Relaxed crystal structures

Si4BC4P (R3m), relaxed in r2SCAN:
{"group": "R3m", "cell": {"a": 3.108, "c": 38.331}, "sites": [["P", "3a", 0, 0, 0], ["B", "3a", 0, 0, 0.352], ["C", "3a", 0, 0, 0.3952], ["Si", "3a", 0, 0, 0.7445], ["C", "3a", 0, 0, 0.7942], ["Si", "3a", 0, 0, 0.1433], ["C", "3a", 0, 0, 0.1931], ["Si", "3a", 0, 0, 0.5422], ["C", "3a", 0, 0, 0.592], ["Si", "3a", 0, 0, 0.941]]}

LiSiBS4 (I-4), relaxed in r2SCAN:
{"group": "I-4", "cell": {"a": 5.445, "c": 8.447}, "sites": [["Si", "2a", 0, 0, 0], ["B", "2c", 0, 0.5, 0.25], ["Li", "2d", 0, 0.5, 0.75], ["S", "8g", 0.1988, 0.2791, 0.1237]]}

WSiB (Cmcm), relaxed in r2SCAN:
{"group": "Cmcm", "cell": {"a": 3.14, "b": 13.355, "c": 3.135}, "sites": [["W", "4c", 0, 0.3971, 0.25], ["Si", "4c", 0, 0.2031, 0.25], ["B", "4c", 0, 0.0329, 0.25]]}

W2SiB (Cmcm), relaxed in r2SCAN:
{"group": "Cmcm", "cell": {"a": 3.16, "b": 19.839, "c": 3.102}, "sites": [["W", "4c", 0, 0.4381, 0.25], ["W", "4c", 0, 0.151, 0.25], ["Si", "4c", 0, 0.2853, 0.25], ["B", "4c", 0, 0.0259, 0.25]]}

WReSiB (Cmcm), relaxed in r2SCAN:
{"group": "Cmcm", "cell": {"a": 3.132, "b": 19.695, "c": 3.074}, "sites": [["W", "4c", 0, 0.4388, 0.25], ["Re", "4c", 0, 0.1556, 0.25], ["Si", "4c", 0, 0.2858, 0.25], ["B", "4c", 0, 0.0262, 0.25]]}

Re2SiB (Cmcm), relaxed in r2SCAN:
{"group": "Cmcm", "cell": {"a": 3.069, "b": 19.89, "c": 3.061}, "sites": [["Re", "4c", 0, 0.4403, 0.25], ["Re", "4c", 0, 0.1567, 0.25], ["Si", "4c", 0, 0.2849, 0.25], ["B", "4c", 0, 0.0275, 0.25]]}

WOsSiB (Cmcm), relaxed in r2SCAN:
{"group": "Cmcm", "cell": {"a": 3.238, "b": 19.6, "c": 2.999}, "sites": [["W", "4c", 0, 0.4401, 0.25], ["Os", "4c", 0, 0.1595, 0.25], ["Si", "4c", 0, 0.2867, 0.25], ["B", "4c", 0, 0.0268, 0.25]]}

WReSiB (I41/amd), relaxed in r2SCAN:
{"group": "I4_1/amd", "origin": 2, "cell": {"a": 3.104, "c": 39.364}, "sites": [["W", "8e", 0, 0.25, 0.5307], ["Re", "8e", 0, 0.25, 0.0778], ["Si", "8e", 0, 0.25, 0.6071], ["B", "8e", 0, 0.25, 0.0131]]}

WReSiB (Pmmm), relaxed in r2SCAN:
{"group": "Pmmm", "cell": {"a": 3.14, "b": 3.083, "c": 19.656}, "sites": [["Re", "1a", 0, 0, 0], ["W", "2t", 0.5, 0.5, 0.0857], ["B", "2q", 0, 0, 0.123], ["B", "2r", 0, 0.5, 0.1756], ["W", "2s", 0.5, 0, 0.209], ["Re", "2r", 0, 0.5, 0.3074], ["Si", "2s", 0.5, 0, 0.3624], ["Si", "2r", 0, 0.5, 0.4326], ["Re", "1d", 0.5, 0, 0.5]]}
